Relaxed structures from a DFT study of In in place of Ga at the 180° domain wall on (10-10) in wurtzite GaN

They can include metastable forms and reference structures, such as a clean host or a free molecule. Learned potentials proposed many of the starting structures, and made any amorphous part.

The defect with the wall at one place (Ga107InN108), relaxed in r2SCAN+rVV10:
216
Lattice="10.3488 0 0 0 9.5308 0 0.0003 1.5883 24.8542" pbc="T T T"
N 2.849 2.294 0.971
Ga 4.829 2.294 0.981
N 8.023 2.295 0.974
Ga 10.002 2.294 0.986
N 2.849 5.472 0.974
Ga 4.829 5.472 0.985
N 8.021 5.472 0.98
Ga 10.001 5.472 0.996
N 2.849 8.649 0.971
Ga 4.829 8.649 0.982
N 8.023 8.648 0.975
Ga 10.002 8.649 0.986
Ga 2.222 0.706 1.849
Ga 2.222 3.882 1.85
Ga 2.222 7.061 1.85
N 0.282 0.706 1.869
N 5.456 0.706 1.866
Ga 7.396 0.706 1.851
N 0.282 3.881 1.871
N 5.455 3.882 1.867
Ga 7.395 3.882 1.853
N 0.282 7.062 1.871
N 5.455 7.061 1.867
Ga 7.395 7.061 1.853
N 2.86 0.707 3.693
Ga 4.806 0.706 3.704
N 8.034 0.707 3.694
Ga 9.98 0.707 3.706
N 2.86 3.883 3.693
Ga 4.806 3.882 3.705
N 8.034 3.882 3.696
Ga 9.98 3.882 3.707
N 2.86 7.06 3.694
Ga 4.806 7.06 3.705
N 8.034 7.061 3.696
Ga 9.98 7.061 3.707
N 0.273 2.294 4.612
Ga 2.219 2.294 4.6
N 5.447 2.294 4.611
Ga 7.393 2.294 4.601
N 0.273 5.471 4.609
Ga 2.219 5.471 4.598
N 5.447 5.471 4.61
Ga 7.393 5.471 4.6
N 0.273 8.65 4.61
Ga 2.219 8.649 4.599
N 5.447 8.649 4.61
Ga 7.393 8.649 4.6
N 2.87 2.295 6.438
N 8.043 2.294 6.439
N 2.87 5.471 6.436
N 8.043 5.471 6.438
N 2.87 8.649 6.436
N 8.043 8.649 6.438
Ga 4.809 2.295 6.455
Ga 9.984 2.294 6.454
Ga 4.809 5.471 6.453
Ga 9.984 5.471 6.452
Ga 4.81 8.649 6.454
Ga 9.984 8.649 6.452
N 0.264 0.706 7.329
Ga 2.243 0.706 7.321
N 5.437 0.706 7.332
Ga 7.416 0.706 7.323
N 0.264 3.883 7.328
Ga 2.242 3.883 7.321
N 5.437 3.883 7.332
Ga 7.416 3.883 7.322
N 0.265 7.06 7.323
Ga 2.244 7.06 7.318
N 5.436 7.06 7.329
Ga 7.416 7.06 7.32
Ga 0.329 0.705 9.269
N 2.309 0.706 9.264
Ga 5.504 0.706 9.274
N 7.483 0.706 9.264
Ga 0.329 3.884 9.269
N 2.309 3.883 9.263
Ga 5.504 3.883 9.273
N 7.483 3.883 9.264
Ga 0.33 7.06 9.261
N 2.31 7.06 9.26
Ga 5.504 7.06 9.271
N 7.482 7.06 9.261
Ga 2.936 2.295 10.142
Ga 8.11 2.295 10.142
N 10.05 2.295 10.149
Ga 2.937 5.473 10.14
Ga 8.11 5.473 10.139
N 10.05 5.476 10.146
Ga 2.937 8.647 10.14
Ga 8.11 8.647 10.139
N 10.05 8.644 10.146
N 4.877 2.295 10.159
N 4.877 5.472 10.156
N 4.877 8.648 10.157
Ga 0.352 2.295 11.983
N 2.299 2.295 11.985
Ga 5.529 2.295 11.995
N 7.474 2.295 11.986
Ga 0.356 5.48 11.977
N 2.301 5.474 11.983
Ga 5.528 5.473 11.992
N 7.473 5.475 11.981
Ga 0.356 8.639 11.977
N 2.301 8.645 11.983
Ga 5.528 8.646 11.992
N 7.473 8.645 11.982
Ga 2.936 3.885 12.896
N 4.884 3.885 12.9
Ga 8.111 3.887 12.893
N 10.06 3.896 12.87
Ga 2.937 7.06 12.902
N 4.887 7.06 12.906
Ga 8.109 7.06 12.9
N 10.061 7.06 12.901
Ga 2.936 10.235 12.896
N 4.884 10.235 12.9
Ga 8.111 10.232 12.893
N 10.06 10.224 12.87
Ga 0.351 3.898 14.697
N 2.302 3.881 14.736
Ga 5.527 3.893 14.733
N 7.468 3.897 14.728
Ga 0.35 7.06 14.737
N 2.298 7.06 14.739
Ga 5.526 7.06 14.741
N 7.476 7.06 14.737
Ga 0.351 10.222 14.697
N 2.303 10.238 14.736
Ga 5.527 10.227 14.733
N 7.469 10.223 14.728
N 10.011 2.295 15.501
Ga 2.977 2.295 15.637
N 4.921 2.295 15.647
Ga 8.082 2.295 15.626
Ga 2.935 5.471 15.657
N 4.883 5.473 15.658
Ga 8.115 5.473 15.656
N 10.067 5.468 15.659
Ga 2.935 8.649 15.657
N 4.883 8.647 15.658
Ga 8.114 8.647 15.656
N 10.067 8.652 15.658
In 0.346 2.295 17.491
N 2.458 2.295 17.493
Ga 5.535 2.294 17.495
N 7.5 2.295 17.493
Ga 0.352 5.496 17.502
N 2.304 5.469 17.496
Ga 5.527 5.481 17.491
N 7.468 5.483 17.487
Ga 0.352 8.624 17.502
Ga 5.527 8.639 17.491
N 7.468 8.637 17.487
N 2.304 8.651 17.495
Ga 2.98 3.898 18.422
N 4.922 3.892 18.421
Ga 8.083 3.907 18.429
Ga 2.938 7.06 18.415
N 4.884 7.06 18.417
Ga 8.115 7.06 18.413
N 10.062 7.06 18.425
Ga 2.979 10.221 18.422
N 4.922 10.228 18.421
Ga 8.083 10.213 18.429
N 10.01 4.007 18.495
N 10.01 10.113 18.495
N 2.303 3.886 20.248
N 2.303 10.234 20.248
Ga 0.349 3.908 20.288
Ga 5.526 3.885 20.266
N 7.469 3.885 20.268
Ga 0.346 7.06 20.263
N 2.298 7.06 20.25
Ga 5.524 7.06 20.254
N 7.476 7.06 20.25
Ga 0.349 10.212 20.288
Ga 5.526 10.235 20.266
N 7.469 10.235 20.268
Ga 2.94 2.295 21.16
N 4.884 2.295 21.171
Ga 8.12 2.295 21.165
N 10.067 2.295 21.172
Ga 2.942 5.474 21.165
N 4.887 5.475 21.173
Ga 8.118 5.475 21.17
N 10.062 5.487 21.203
Ga 2.942 8.645 21.165
N 4.887 8.645 21.173
Ga 8.118 8.645 21.17
N 10.062 8.633 21.203
Ga 0.35 2.294 23.02
N 2.291 2.295 22.997
Ga 5.525 2.295 23.015
N 7.466 2.295 23.001
Ga 0.352 5.477 23.035
N 2.292 5.472 23.002
Ga 5.524 5.473 23.017
N 7.464 5.474 23.005
Ga 0.352 8.643 23.035
N 2.292 8.648 23.002
Ga 5.524 8.647 23.017
N 7.464 8.646 23.005
Ga 2.92 3.882 23.884
N 4.898 3.883 23.893
Ga 8.093 3.883 23.887
N 10.072 3.882 23.899
Ga 2.921 7.06 23.887
N 4.898 7.06 23.897
Ga 8.094 7.06 23.893
N 10.073 7.06 23.915
Ga 2.92 10.238 23.884
N 4.898 10.237 23.894
Ga 8.093 10.236 23.887
N 10.072 10.238 23.9

The defect with the wall at one place (Ga107InN108), relaxed in r2SCAN+rVV10:
216
Lattice="10.3488 0 0 0 9.5308 0 0.0003 1.5883 24.8542" pbc="T T T"
N 2.862 2.294 0.965
Ga 4.839 2.294 0.975
N 8.034 2.294 0.964
Ga 10.014 2.294 0.965
N 2.861 5.471 0.969
Ga 4.84 5.471 0.978
N 8.035 5.471 0.968
Ga 10.014 5.47 0.973
N 2.861 8.648 0.968
Ga 4.84 8.648 0.977
N 8.035 8.648 0.967
Ga 10.015 8.649 0.973
N 0.294 0.71 1.85
Ga 2.234 0.707 1.843
Ga 7.407 0.707 1.844
N 0.294 3.878 1.85
Ga 2.234 3.881 1.843
Ga 7.407 3.881 1.844
Ga 2.234 7.059 1.846
Ga 7.408 7.059 1.846
N 5.467 0.706 1.861
N 5.467 3.882 1.861
N 0.294 7.059 1.853
N 5.467 7.059 1.863
N 2.871 0.709 3.686
Ga 4.816 0.707 3.696
N 8.043 0.709 3.687
Ga 9.988 0.714 3.681
N 2.871 3.879 3.686
Ga 4.816 3.881 3.696
N 8.043 3.879 3.687
Ga 9.988 3.873 3.681
N 2.869 7.059 3.69
Ga 4.815 7.059 3.699
N 8.045 7.059 3.689
Ga 9.992 7.059 3.688
N 0.283 2.294 4.605
Ga 2.235 2.294 4.604
N 5.457 2.294 4.61
Ga 7.407 2.294 4.606
N 0.284 5.458 4.575
Ga 2.233 5.466 4.597
N 5.46 5.469 4.604
Ga 7.408 5.469 4.6
N 5.46 8.65 4.604
Ga 7.408 8.649 4.6
N 0.284 8.661 4.574
Ga 2.233 8.652 4.597
N 2.868 2.294 6.441
Ga 4.818 2.294 6.445
N 8.046 2.294 6.443
Ga 9.994 2.294 6.441
N 2.876 5.457 6.432
Ga 4.817 5.461 6.437
N 8.041 5.472 6.44
Ga 9.993 5.456 6.402
N 8.041 8.646 6.44
N 2.875 8.662 6.432
Ga 4.817 8.658 6.437
Ga 9.993 8.663 6.401
N 0.334 7.059 7.205
Ga 2.262 7.059 7.33
Ga 7.367 7.059 7.341
N 0.278 0.702 7.363
Ga 2.23 0.707 7.36
N 5.461 0.707 7.362
Ga 7.409 0.705 7.361
N 0.278 3.886 7.363
Ga 2.23 3.881 7.36
N 5.461 3.881 7.362
Ga 7.409 3.883 7.361
N 5.423 7.059 7.351
N 2.877 0.717 9.191
Ga 4.817 0.715 9.195
N 8.04 0.703 9.2
Ga 9.992 0.73 9.206
N 2.877 3.871 9.191
Ga 4.817 3.873 9.195
N 8.04 3.885 9.2
Ga 9.992 3.858 9.206
N 2.844 7.059 9.197
Ga 4.809 7.059 9.199
N 7.886 7.059 9.197
In 9.999 7.06 9.195
N 0.282 2.294 10.129
Ga 2.229 2.294 10.118
N 5.46 2.294 10.122
Ga 7.406 2.294 10.119
Ga 2.261 5.447 10.133
N 5.422 5.462 10.125
Ga 7.365 5.455 10.127
Ga 2.261 8.672 10.133
N 5.422 8.657 10.125
Ga 7.365 8.663 10.127
N 0.334 5.347 10.199
N 0.334 8.772 10.199
N 2.868 2.294 11.955
Ga 4.819 2.294 11.958
N 8.046 2.294 11.955
Ga 9.998 2.294 11.967
Ga 9.995 5.446 11.992
N 2.875 5.469 11.972
Ga 4.818 5.469 11.97
N 8.041 5.468 11.953
N 2.875 8.65 11.972
Ga 4.818 8.65 11.97
N 8.041 8.65 11.953
Ga 9.995 8.672 11.993
N 0.282 3.867 12.907
Ga 2.226 3.879 12.874
N 5.457 3.879 12.878
Ga 7.402 3.879 12.869
N 0.277 7.059 12.877
Ga 2.224 7.059 12.869
N 5.46 7.059 12.876
Ga 7.404 7.059 12.864
Ga 2.226 10.24 12.874
N 5.457 10.24 12.878
Ga 7.402 10.239 12.869
N 0.282 10.251 12.907
N 2.88 3.88 14.709
Ga 4.82 3.881 14.722
N 8.052 3.881 14.706
Ga 9.992 3.877 14.739
N 2.878 7.059 14.706
Ga 4.819 7.059 14.719
N 8.053 7.059 14.702
Ga 9.994 7.059 14.724
N 2.88 10.239 14.709
Ga 4.82 10.238 14.722
N 8.052 10.237 14.706
Ga 9.992 10.242 14.739
N 0.271 2.294 15.619
Ga 2.25 2.294 15.597
N 5.446 2.294 15.602
Ga 7.423 2.294 15.592
N 0.272 5.472 15.604
Ga 2.251 5.47 15.591
N 5.446 5.471 15.598
Ga 7.424 5.471 15.588
N 0.272 8.647 15.604
Ga 2.251 8.648 15.591
N 5.446 8.647 15.598
Ga 7.424 8.647 15.588
N 2.322 2.294 17.538
Ga 5.515 2.294 17.543
N 7.494 2.294 17.532
Ga 0.342 5.471 17.545
N 2.321 5.471 17.533
Ga 5.515 5.471 17.54
N 7.495 5.471 17.53
Ga 0.342 8.647 17.544
N 2.321 8.648 17.533
Ga 5.515 8.648 17.54
N 7.495 8.647 17.529
Ga 0.343 2.294 17.554
Ga 2.949 3.883 18.411
N 4.889 3.883 18.426
Ga 8.122 3.883 18.409
N 10.062 3.884 18.43
Ga 2.948 7.059 18.409
N 4.888 7.059 18.425
Ga 8.122 7.059 18.408
N 10.062 7.059 18.427
Ga 2.949 10.235 18.411
N 4.889 10.235 18.426
Ga 8.122 10.235 18.408
N 10.062 10.234 18.43
Ga 0.364 3.883 20.266
N 2.31 3.883 20.254
Ga 5.538 3.883 20.264
N 7.484 3.883 20.252
Ga 0.364 7.06 20.264
N 2.31 7.059 20.253
Ga 5.538 7.059 20.263
N 7.484 7.059 20.251
Ga 0.364 10.235 20.266
N 2.31 10.235 20.254
Ga 5.538 10.236 20.264
N 7.484 10.236 20.252
Ga 2.951 2.294 21.159
N 4.897 2.294 21.168
Ga 8.125 2.293 21.157
N 10.071 2.293 21.168
Ga 2.951 5.471 21.159
N 4.897 5.471 21.169
Ga 8.125 5.471 21.157
N 10.071 5.472 21.169
Ga 2.951 8.647 21.16
N 4.897 8.647 21.169
Ga 8.125 8.647 21.158
N 10.071 8.647 21.17
Ga 0.36 2.293 23.01
N 2.3 2.293 22.996
Ga 5.535 2.293 23.012
N 7.474 2.293 22.994
Ga 0.36 5.472 23.011
N 2.301 5.471 22.996
Ga 5.535 5.471 23.012
N 7.474 5.472 22.995
Ga 0.36 8.647 23.013
N 2.3 8.648 22.997
Ga 5.535 8.648 23.013
N 7.474 8.648 22.996
Ga 2.928 3.882 23.879
N 4.908 3.882 23.888
Ga 8.1 3.882 23.876
N 10.079 3.882 23.881
Ga 2.928 7.059 23.881
N 4.907 7.059 23.89
Ga 8.102 7.059 23.88
N 10.081 7.059 23.887
Ga 2.928 10.236 23.881
N 4.907 10.236 23.89
Ga 8.101 10.236 23.879
N 10.081 10.236 23.887

The defect with the wall at one place (Ga107InN108), relaxed in r2SCAN+rVV10:
216
Lattice="10.3488 0 0 0 9.5308 0 0.0003 1.5883 24.8542" pbc="T T T"
N 2.852 2.295 0.966
Ga 4.831 2.295 0.975
N 8.026 2.295 0.967
Ga 10.005 2.294 0.973
N 2.852 5.473 0.966
Ga 4.831 5.472 0.975
N 8.026 5.473 0.967
Ga 10.005 5.473 0.974
N 2.852 8.649 0.967
Ga 4.831 8.649 0.976
N 8.026 8.649 0.968
Ga 10.005 8.649 0.976
Ga 2.224 0.707 1.843
Ga 7.398 0.706 1.844
Ga 2.224 3.884 1.841
Ga 7.398 3.884 1.841
Ga 2.224 7.06 1.843
Ga 7.398 7.061 1.844
N 0.284 0.707 1.857
N 5.458 0.707 1.859
N 0.285 3.884 1.852
N 5.458 3.884 1.857
N 0.285 7.06 1.858
N 5.458 7.06 1.86
N 2.863 0.707 3.687
Ga 4.809 0.707 3.697
N 8.037 0.707 3.688
Ga 9.984 0.707 3.694
N 2.863 3.884 3.684
Ga 4.809 3.884 3.695
N 8.036 3.883 3.684
Ga 9.983 3.883 3.687
N 2.863 7.06 3.687
Ga 4.809 7.06 3.698
N 8.037 7.06 3.688
Ga 9.984 7.06 3.695
N 0.276 2.299 4.593
Ga 2.222 2.297 4.591
N 5.45 2.296 4.602
Ga 7.396 2.296 4.591
N 0.276 5.468 4.593
Ga 2.222 5.47 4.591
N 5.45 5.471 4.602
Ga 7.396 5.471 4.591
N 0.275 8.649 4.598
Ga 2.221 8.649 4.591
N 5.452 8.649 4.603
Ga 7.398 8.649 4.595
N 2.874 2.3 6.429
Ga 4.813 2.298 6.445
N 8.046 2.297 6.43
Ga 9.986 2.302 6.433
N 2.874 5.467 6.429
Ga 4.813 5.469 6.445
N 8.046 5.47 6.43
Ga 9.986 5.465 6.433
N 2.875 8.649 6.428
Ga 4.814 8.649 6.445
N 8.047 8.649 6.436
Ga 9.989 8.649 6.442
N 0.276 0.717 7.293
Ga 2.252 0.709 7.309
N 5.437 0.708 7.322
Ga 7.417 0.71 7.315
N 0.263 3.883 7.325
Ga 2.243 3.883 7.319
N 5.44 3.883 7.329
Ga 7.42 3.883 7.32
N 0.276 7.05 7.293
Ga 2.252 7.058 7.309
N 5.437 7.059 7.322
Ga 7.417 7.057 7.315
Ga 0.323 0.723 9.226
Ga 0.323 7.044 9.226
N 2.308 0.704 9.256
Ga 5.503 0.717 9.264
N 7.472 0.722 9.257
Ga 0.326 3.883 9.269
N 2.303 3.883 9.263
Ga 5.503 3.883 9.271
N 7.484 3.883 9.263
Ga 5.503 7.05 9.264
N 7.472 7.045 9.257
N 2.308 7.062 9.256
N 9.994 8.649 9.995
Ga 2.929 2.294 10.143
Ga 8.109 2.297 10.147
Ga 2.929 5.473 10.143
Ga 8.109 5.47 10.147
Ga 2.971 8.649 10.121
N 4.907 8.649 10.148
Ga 8.076 8.649 10.115
N 4.869 2.297 10.159
N 10.052 2.292 10.16
N 4.869 5.469 10.159
N 10.053 5.475 10.16
Ga 0.352 2.319 12.006
N 2.3 2.292 11.992
Ga 5.526 2.304 11.995
N 7.463 2.307 11.985
Ga 0.352 5.447 12.006
N 2.3 5.474 11.991
Ga 5.526 5.463 11.995
N 7.463 5.46 11.985
In 0.345 8.649 11.989
N 2.455 8.649 11.986
Ga 5.534 8.649 11.998
N 7.496 8.649 11.991
Ga 2.931 3.883 12.911
N 4.879 3.883 12.914
Ga 8.109 3.883 12.911
N 10.056 3.883 12.921
Ga 2.972 7.045 12.917
Ga 8.077 7.036 12.925
N 4.916 7.052 12.918
N 4.916 10.246 12.918
Ga 2.973 10.252 12.918
Ga 8.077 10.261 12.925
N 10.005 0.829 12.99
N 10.005 6.937 12.99
N 2.294 3.883 14.747
Ga 5.522 3.883 14.749
N 7.472 3.883 14.748
N 2.299 7.058 14.745
N 2.299 10.24 14.745
Ga 0.344 3.883 14.759
Ga 0.347 7.036 14.783
Ga 5.523 7.058 14.761
N 7.465 7.058 14.765
Ga 5.524 10.239 14.761
N 7.465 10.239 14.765
Ga 0.347 10.261 14.783
Ga 2.934 2.298 15.669
N 4.882 2.298 15.67
Ga 8.11 2.298 15.674
N 10.057 2.309 15.697
Ga 2.934 5.469 15.669
N 4.882 5.468 15.67
Ga 8.11 5.468 15.674
N 10.057 5.457 15.698
Ga 2.932 8.649 15.664
N 4.88 8.649 15.668
Ga 8.111 8.649 15.669
N 10.062 8.649 15.668
Ga 0.349 2.301 17.521
N 2.298 2.296 17.504
Ga 5.521 2.296 17.504
N 7.47 2.297 17.507
Ga 0.349 5.466 17.521
N 2.298 5.471 17.504
Ga 5.521 5.471 17.504
N 7.47 5.47 17.507
Ga 0.347 8.649 17.507
N 2.296 8.649 17.5
Ga 5.522 8.649 17.502
N 7.472 8.649 17.503
Ga 2.937 3.883 18.42
N 4.885 3.883 18.421
Ga 8.11 3.883 18.423
N 10.057 3.883 18.438
Ga 2.936 7.061 18.416
N 4.885 7.061 18.418
Ga 8.11 7.06 18.418
N 10.059 7.061 18.423
Ga 2.936 10.237 18.416
N 4.885 10.237 18.417
Ga 8.11 10.237 18.418
N 10.059 10.236 18.423
Ga 0.348 3.883 20.266
N 2.298 3.883 20.254
Ga 5.522 3.883 20.256
N 7.471 3.883 20.256
Ga 0.347 7.061 20.257
N 2.298 7.061 20.251
Ga 5.522 7.06 20.253
N 7.472 7.06 20.253
Ga 0.348 10.236 20.257
N 2.298 10.237 20.251
Ga 5.522 10.237 20.253
N 7.472 10.237 20.252
Ga 2.941 2.294 21.16
N 4.886 2.294 21.168
Ga 8.115 2.294 21.161
N 10.06 2.293 21.172
Ga 2.941 5.473 21.16
N 4.886 5.473 21.168
Ga 8.115 5.473 21.161
N 10.06 5.474 21.172
Ga 2.941 8.649 21.159
N 4.886 8.649 21.167
Ga 8.115 8.649 21.16
N 10.06 8.649 21.17
Ga 0.349 2.294 23.013
N 2.29 2.294 22.996
Ga 5.524 2.294 23.01
N 7.464 2.294 22.997
Ga 0.349 5.473 23.013
N 2.29 5.472 22.996
Ga 5.524 5.472 23.01
N 7.464 5.472 22.997
Ga 0.349 8.649 23.011
N 2.29 8.649 22.995
Ga 5.524 8.649 23.009
N 7.464 8.649 22.995
Ga 2.918 3.883 23.879
N 4.897 3.883 23.887
Ga 8.092 3.883 23.879
N 10.071 3.883 23.887
Ga 2.918 7.061 23.879
N 4.897 7.061 23.887
Ga 8.092 7.061 23.88
N 10.071 7.061 23.888
Ga 2.918 10.237 23.88
N 4.897 10.237 23.888
Ga 8.092 10.237 23.881
N 10.071 10.236 23.889

The defect with the wall at one place (Ga107InN108), relaxed in r2SCAN+rVV10:
216
Lattice="10.3488 0 0 0 9.5308 0 0.0003 1.5883 24.8542" pbc="T T T"
N 2.853 2.294 0.965
Ga 4.832 2.295 0.974
N 8.027 2.294 0.967
Ga 10.006 2.294 0.972
N 2.853 5.473 0.965
Ga 4.832 5.472 0.975
N 8.027 5.472 0.967
Ga 10.006 5.473 0.973
N 2.853 8.649 0.966
Ga 4.832 8.649 0.975
N 8.027 8.649 0.968
Ga 10.006 8.648 0.975
Ga 2.227 0.706 1.843
Ga 7.4 0.706 1.845
Ga 2.227 3.883 1.84
Ga 7.4 3.883 1.843
Ga 2.227 7.06 1.843
Ga 7.4 7.06 1.846
N 0.286 0.707 1.856
N 5.46 0.706 1.859
N 0.287 3.883 1.85
N 5.46 3.883 1.858
N 0.287 7.06 1.856
N 5.46 7.06 1.86
N 2.866 0.707 3.685
Ga 4.811 0.706 3.696
N 8.04 0.707 3.688
Ga 9.986 0.707 3.691
N 2.866 3.883 3.681
Ga 4.811 3.883 3.694
N 8.039 3.883 3.685
Ga 9.984 3.883 3.683
N 2.866 7.06 3.686
Ga 4.811 7.06 3.696
N 8.04 7.06 3.688
Ga 9.986 7.059 3.692
N 0.28 2.3 4.59
Ga 2.23 2.297 4.595
N 5.454 2.295 4.603
Ga 7.402 2.296 4.599
N 0.28 5.467 4.59
Ga 2.23 5.47 4.595
N 5.454 5.471 4.603
Ga 7.402 5.471 4.599
N 0.281 8.649 4.594
Ga 2.23 8.649 4.596
N 5.455 8.649 4.604
Ga 7.404 8.649 4.601
N 2.87 2.299 6.43
Ga 4.819 2.296 6.44
N 8.041 2.297 6.436
Ga 9.991 2.304 6.422
N 2.87 5.467 6.43
Ga 4.819 5.471 6.44
N 8.041 5.47 6.436
Ga 9.991 5.462 6.422
N 2.869 8.649 6.433
Ga 4.819 8.649 6.441
N 8.046 8.649 6.438
Ga 9.996 8.649 6.429
N 0.284 0.721 7.317
Ga 2.229 0.711 7.335
Ga 7.402 0.707 7.345
Ga 2.226 3.883 7.344
Ga 7.4 3.883 7.348
N 0.284 7.046 7.317
Ga 2.229 7.055 7.335
Ga 7.402 7.06 7.345
N 5.458 0.706 7.353
N 0.279 3.883 7.352
N 5.454 3.883 7.356
N 5.458 7.06 7.353
Ga 9.994 7.041 9.15
N 2.89 0.719 9.166
Ga 4.827 0.709 9.197
N 8.053 0.709 9.185
Ga 9.994 0.725 9.15
N 2.872 3.883 9.183
Ga 4.813 3.883 9.198
N 8.051 3.883 9.187
Ga 9.992 3.883 9.197
N 2.89 7.047 9.166
Ga 4.827 7.057 9.197
N 8.053 7.057 9.185
N 0.318 8.649 9.916
Ga 2.285 8.649 10.034
N 0.269 2.291 10.081
Ga 2.25 2.292 10.07
N 5.441 2.297 10.081
Ga 7.421 2.297 10.076
N 0.269 5.475 10.081
Ga 2.25 5.474 10.07
N 5.441 5.469 10.081
Ga 7.421 5.47 10.076
N 5.454 8.649 10.084
Ga 7.43 8.649 10.076
Ga 0.33 2.322 12.03
N 2.31 2.294 12.014
Ga 5.497 2.303 12.024
N 7.467 2.308 12.018
Ga 0.33 5.444 12.03
N 2.31 5.472 12.014
Ga 5.497 5.464 12.024
N 7.467 5.459 12.018
In 0.245 8.648 12.015
N 2.425 8.649 11.969
Ga 5.505 8.649 12.028
N 7.515 8.649 12.03
Ga 2.929 3.883 12.903
N 4.866 3.883 12.92
Ga 8.108 3.883 12.906
N 10.046 3.883 12.926
Ga 8.068 7.028 12.932
Ga 2.953 7.058 12.893
N 4.895 7.054 12.922
Ga 2.953 10.24 12.893
N 4.895 10.243 12.922
Ga 8.068 10.27 12.932
N 9.989 0.843 13.006
N 9.989 6.923 13.006
N 2.288 3.883 14.746
N 2.295 7.06 14.738
N 2.295 10.237 14.738
Ga 0.342 3.883 14.766
Ga 5.521 3.883 14.756
N 7.468 3.883 14.751
Ga 0.347 7.035 14.793
Ga 5.515 7.058 14.768
N 7.454 7.057 14.773
Ga 5.515 10.239 14.768
N 7.454 10.24 14.773
Ga 0.347 10.262 14.793
Ga 2.927 2.296 15.663
N 4.875 2.299 15.671
Ga 8.103 2.299 15.677
N 10.051 2.31 15.701
Ga 2.927 5.47 15.663
N 4.875 5.467 15.671
Ga 8.103 5.467 15.677
N 10.051 5.456 15.701
Ga 2.924 8.649 15.66
N 4.872 8.649 15.67
Ga 8.103 8.649 15.671
N 10.055 8.649 15.669
Ga 0.345 2.301 17.524
N 2.294 2.295 17.502
Ga 5.517 2.296 17.506
N 7.465 2.297 17.51
Ga 0.345 5.465 17.524
N 2.294 5.471 17.502
Ga 5.516 5.47 17.506
N 7.464 5.469 17.51
Ga 0.342 8.648 17.509
N 2.291 8.649 17.498
Ga 5.517 8.648 17.504
N 7.467 8.649 17.507
Ga 2.933 3.883 18.417
N 4.88 3.883 18.422
Ga 8.105 3.883 18.426
N 10.053 3.883 18.44
Ga 2.932 7.061 18.415
N 4.88 7.06 18.418
Ga 8.105 7.06 18.42
N 10.054 7.061 18.424
Ga 2.932 10.236 18.415
N 4.88 10.237 18.418
Ga 8.105 10.238 18.42
N 10.054 10.236 18.424
Ga 0.346 3.883 20.267
N 2.295 3.883 20.253
Ga 5.519 3.883 20.257
N 7.468 3.883 20.259
Ga 0.345 7.061 20.258
N 2.295 7.06 20.25
Ga 5.519 7.06 20.254
N 7.468 7.06 20.254
Ga 0.345 10.236 20.258
N 2.295 10.237 20.25
Ga 5.519 10.237 20.254
N 7.469 10.237 20.254
Ga 2.939 2.294 21.159
N 4.884 2.294 21.168
Ga 8.113 2.294 21.163
N 10.058 2.292 21.173
Ga 2.939 5.472 21.159
N 4.884 5.472 21.168
Ga 8.113 5.472 21.163
N 10.058 5.474 21.173
Ga 2.939 8.649 21.158
N 4.884 8.649 21.167
Ga 8.112 8.649 21.161
N 10.058 8.649 21.17
Ga 0.349 2.293 23.013
N 2.289 2.294 22.995
Ga 5.523 2.294 23.01
N 7.463 2.294 22.998
Ga 0.349 5.473 23.013
N 2.289 5.472 22.995
Ga 5.523 5.472 23.01
N 7.463 5.472 22.998
Ga 0.349 8.649 23.011
N 2.289 8.649 22.995
Ga 5.523 8.649 23.009
N 7.463 8.649 22.997
Ga 2.918 3.883 23.878
N 4.897 3.883 23.887
Ga 8.091 3.883 23.88
N 10.07 3.883 23.887
Ga 2.918 7.061 23.879
N 4.897 7.061 23.888
Ga 8.091 7.061 23.881
N 10.07 7.061 23.888
Ga 2.918 10.237 23.879
N 4.897 10.237 23.888
Ga 8.091 10.237 23.881
N 10.071 10.236 23.889
